Relaxed structures: NaInGeO4

In NaInGeO4, every Ge atom was replaced by Si, Sn or Pb. Each began in the structure of NaInGeO4, and the atoms and the lattice relaxed within its symmetry.

NaInSiO4 (I-4), relaxed in PBEsol:
{"group": "I-4", "cell": {"a": 4.941, "c": 8.714}, "sites": [["In", "2d", 0, 0.5, 0.75], ["Na", "2a", 0, 0, 0], ["O", "8g", 0.1651, 0.2215, 0.6051], ["Si", "2b", 0, 0, 0.5]]}

NaInSnO4 (I-4), relaxed in PBEsol:
{"group": "I-4", "cell": {"a": 5.282, "c": 9.101}, "sites": [["In", "2d", 0, 0.5, 0.75], ["Na", "2a", 0, 0, 0], ["O", "8g", 0.1871, 0.2535, 0.6146], ["Sn", "2b", 0, 0, 0.5]]}

NaInPbO4 (I-4), relaxed in PBEsol (doubtful: two programs disagree under PBEsol):
{"group": "I-4", "cell": {"a": 5.443, "c": 8.931}, "sites": [["In", "2d", 0, 0.5, 0.75], ["Na", "2a", 0, 0, 0], ["O", "8g", 0.1969, 0.2625, 0.6183], ["Pb", "2b", 0, 0, 0.5]]}

NaInSnO4 (I-4), held on the lattice of NaInGeO4, relaxed in r2SCAN:
{"group": "I-4", "cell": {"a": 5.039, "c": 8.876}, "sites": [["In", "2d", 0, 0.5, 0.75], ["Na", "2a", 0, 0, 0], ["O", "8g", 0.2104, 0.244, 0.6202], ["Sn", "2b", 0, 0, 0.5]]}

NaInSnO4 (I-4), held on the lattice of NaInGeO4, relaxed in PBEsol:
{"group": "I-4", "cell": {"a": 5.07, "c": 8.808}, "sites": [["In", "2d", 0, 0.5, 0.75], ["Na", "2a", 0, 0, 0], ["O", "8g", 0.2111, 0.2434, 0.621], ["Sn", "2b", 0, 0, 0.5]]}
